Relaxed structures from a DFT study of the reaction SiH3Cl(g) → SiH3* + Cl* (dissociative adsorption) at two bonded surface atoms (bare Ge and bare Ge) on otherwise H-covered Ge(110)

They can include metastable forms and reference structures, such as a clean host or a free molecule. Learned potentials proposed many of the starting structures, and made any amorphous part.

A slab (ClGe60H25Si), relaxed in r2SCAN+rVV10 with the first 24 atoms held:
87
Lattice="12.0007 0 0 0 11.3144 0 0 0 27.5" pbc="T T F"
H 0 0.889 6
H 4 0.889 6
H 8.001 0.889 6
H 2 3.354 6
H 6 3.354 6
H 10.001 3.354 6
H 0 6.546 6
H 4 6.546 6
H 8.001 6.546 6
H 2 9.011 6
H 6 9.011 6
H 10.001 9.011 6
Ge 0 0 7.257
Ge 4 0 7.257
Ge 8.001 0 7.257
Ge 2 4.243 7.257
Ge 6 4.243 7.257
Ge 10.001 4.243 7.257
Ge 0 5.657 7.257
Ge 4 5.657 7.257
Ge 8.001 5.657 7.257
Ge 2 9.9 7.257
Ge 6 9.9 7.257
Ge 10.001 9.9 7.257
Ge 4.007 1.413 9.236
Ge 7.993 1.41 9.242
Ge 11.997 1.414 9.236
Ge 2 2.816 9.222
Ge 6 2.834 9.239
Ge 9.996 2.826 9.238
Ge 0.001 7.08 9.23
Ge 4.003 7.073 9.244
Ge 8.002 7.074 9.237
Ge 2.004 8.486 9.237
Ge 6.002 8.484 9.237
Ge 10 8.489 9.238
Ge 0.009 0.004 11.233
Ge 5.997 4.248 11.229
Ge 2.008 4.262 11.188
Ge 9.998 4.251 11.223
Ge -0.001 5.666 11.22
Ge 7.996 5.665 11.231
Ge 2.009 9.899 11.231
Ge 5.994 9.874 11.246
Ge 10.001 9.909 11.229
Ge 4.01 11.309 11.226
Ge 7.991 11.313 11.243
Ge 4.004 5.675 11.255
Ge -0.001 1.433 13.222
Ge 4.036 1.424 13.206
Ge 7.993 1.43 13.227
Ge 2.027 2.82 13.179
Ge 10.002 2.838 13.215
Ge 6.01 2.871 13.242
Ge 7.995 7.061 13.239
Ge 11.998 7.102 13.2
Ge 5.969 8.445 13.247
Ge 2.014 8.491 13.23
Ge 9.979 8.493 13.218
Ge 3.956 6.993 13.33
Ge 2.212 4.58 14.853
Ge 5.928 4.322 15.201
Ge 10.024 4.259 15.189
Ge 0.036 5.637 15.168
Ge 8.001 5.619 15.204
Ge 1.996 9.933 15.2
Ge 6.001 9.909 15.197
Ge 9.995 9.923 15.188
Ge 4.007 11.306 15.178
Ge 7.995 11.306 15.192
Ge 11.993 11.312 15.188
Ge 4.077 5.943 15.658
H 2.074 2.855 16.296
H 4.035 0.902 16.431
H 11.961 0.895 16.443
H 6.046 3.363 16.411
H 10.06 3.362 16.441
H 0.099 6.544 16.41
H 8.037 6.539 16.442
H 10.011 9.033 16.445
H 7.99 0.875 16.455
H 2.001 9.049 16.461
H 5.993 9.046 16.472
Si 2.274 2.72 17.78
H 3.631 3.192 18.124
H 2.037 1.32 18.185
Cl 0.877 3.927 18.667

A slab (ClGe60H25Si), relaxed in r2SCAN+rVV10 with the first 24 atoms held:
87
Lattice="12.0007 0 0 0 11.3144 0 0 0 27.5" pbc="T T F"
H 0 0.889 6
H 4 0.889 6
H 8.001 0.889 6
H 2 3.354 6
H 6 3.354 6
H 10.001 3.354 6
H 0 6.546 6
H 4 6.546 6
H 8.001 6.546 6
H 2 9.011 6
H 6 9.011 6
H 10.001 9.011 6
Ge 0 0 7.257
Ge 4 0 7.257
Ge 8.001 0 7.257
Ge 2 4.243 7.257
Ge 6 4.243 7.257
Ge 10.001 4.243 7.257
Ge 0 5.657 7.257
Ge 4 5.657 7.257
Ge 8.001 5.657 7.257
Ge 2 9.9 7.257
Ge 6 9.9 7.257
Ge 10.001 9.9 7.257
Ge 4.007 1.413 9.236
Ge 7.992 1.41 9.242
Ge 11.998 1.413 9.235
Ge 2 2.816 9.222
Ge 5.999 2.834 9.239
Ge 9.997 2.825 9.238
Ge 0.001 7.078 9.231
Ge 4.003 7.072 9.245
Ge 8.002 7.074 9.236
Ge 2.005 8.485 9.238
Ge 6.002 8.484 9.237
Ge 10.001 8.488 9.237
Ge 0.01 0.001 11.229
Ge 5.997 4.247 11.231
Ge 2.01 4.259 11.19
Ge 9.998 4.251 11.221
Ge 0.001 5.666 11.223
Ge 7.996 5.664 11.229
Ge 2.01 9.897 11.234
Ge 5.992 9.87 11.248
Ge 10 9.909 11.226
Ge 4.011 11.308 11.225
Ge 7.989 11.311 11.242
Ge 4.003 5.674 11.256
Ge 0.001 1.435 13.213
Ge 4.038 1.418 13.208
Ge 7.992 1.428 13.226
Ge 2.03 2.819 13.183
Ge 10.001 2.835 13.209
Ge 6.008 2.869 13.244
Ge 7.994 7.058 13.237
Ge 11.997 7.106 13.202
Ge 5.967 8.437 13.247
Ge 2.015 8.492 13.238
Ge 9.977 8.492 13.214
Ge 3.949 6.982 13.339
Ge 2.218 4.577 14.861
Ge 5.93 4.313 15.212
Ge 10.024 4.257 15.18
Ge 0.039 5.633 15.161
Ge 8 5.616 15.201
Ge 2.003 9.941 15.208
Ge 6.002 9.904 15.194
Ge 9.993 9.922 15.182
Ge 4.017 11.309 15.185
Ge 7.995 11.305 15.192
Ge 11.992 11.311 15.176
Ge 4.08 5.932 15.677
H 1.936 2.813 16.334
H 4.06 0.905 16.431
H 11.942 0.907 16.428
H 6.058 3.352 16.417
H 10.059 3.358 16.431
H 0.095 6.527 16.415
H 8.044 6.536 16.438
H 10.013 9.031 16.439
H 8.001 0.872 16.457
H 5.999 9.041 16.47
H 1.993 9.06 16.471
Si 1.728 2.571 17.802
H 1.921 1.139 18.104
H 0.382 3.05 18.178
Cl 3.155 3.668 18.78

A slab (ClGe60H25Si), relaxed in r2SCAN+rVV10 with the first 24 atoms held:
87
Lattice="12.0007 0 0 0 11.3144 0 0 0 27.5" pbc="T T F"
H 0 0.889 6
H 4 0.889 6
H 8.001 0.889 6
H 2 3.354 6
H 6 3.354 6
H 10.001 3.354 6
H 0 6.546 6
H 4 6.546 6
H 8.001 6.546 6
H 2 9.011 6
H 6 9.011 6
H 10.001 9.011 6
Ge 0 0 7.257
Ge 4 0 7.257
Ge 8.001 0 7.257
Ge 2 4.243 7.257
Ge 6 4.243 7.257
Ge 10.001 4.243 7.257
Ge 0 5.657 7.257
Ge 4 5.657 7.257
Ge 8.001 5.657 7.257
Ge 2 9.9 7.257
Ge 6 9.9 7.257
Ge 10.001 9.9 7.257
Ge 4.006 1.414 9.236
Ge 7.993 1.414 9.239
Ge 11.997 1.415 9.237
Ge 1.999 2.818 9.23
Ge 5.999 2.832 9.237
Ge 9.997 2.825 9.237
Ge 0.002 7.077 9.23
Ge 4.002 7.071 9.243
Ge 8.002 7.073 9.237
Ge 2.004 8.486 9.236
Ge 6.001 8.484 9.237
Ge 10.001 8.489 9.237
Ge 0.01 0.007 11.234
Ge 4.01 0 11.228
Ge 7.989 0.004 11.238
Ge 5.997 4.241 11.23
Ge 9.998 4.245 11.223
Ge 2.007 4.252 11.213
Ge -0.001 5.661 11.219
Ge 4.004 5.667 11.249
Ge 7.996 5.658 11.227
Ge 2.009 9.904 11.226
Ge 5.995 9.879 11.242
Ge 9.998 9.916 11.223
Ge 4.036 1.412 13.222
Ge 7.992 1.427 13.229
Ge 11.998 1.424 13.234
Ge 2.027 2.81 13.221
Ge 10.003 2.832 13.217
Ge 6.006 2.865 13.246
Ge 7.993 7.057 13.229
Ge 11.99 7.118 13.179
Ge 5.973 8.445 13.235
Ge 2.013 8.49 13.215
Ge 9.97 8.496 13.204
Ge 3.959 7.001 13.307
Ge 2.207 4.599 14.873
Ge 0.03 5.662 15.139
Ge 5.928 4.326 15.2
Ge 10.03 4.265 15.181
Ge 8.003 5.62 15.198
Ge 1.999 9.917 15.191
Ge 6 9.895 15.192
Ge 9.989 9.908 15.181
Ge 4.009 11.291 15.192
Ge 7.992 11.295 15.19
Ge 11.99 11.287 15.191
Ge 4.089 5.965 15.622
H 4.026 0.875 16.444
H 6.031 3.378 16.42
H 10.08 3.38 16.442
H 8.041 6.542 16.434
H 0.082 6.559 16.393
H 1.997 9.021 16.444
H 9.996 9.007 16.432
H 7.989 0.862 16.454
H 11.958 0.856 16.452
H 6.007 9.022 16.461
Cl 1.8 2.978 17.325
H 1.984 5.648 18.424
H 4.048 4.333 18.557
Si 2.58 4.329 18.703
H 2.173 3.819 20.029
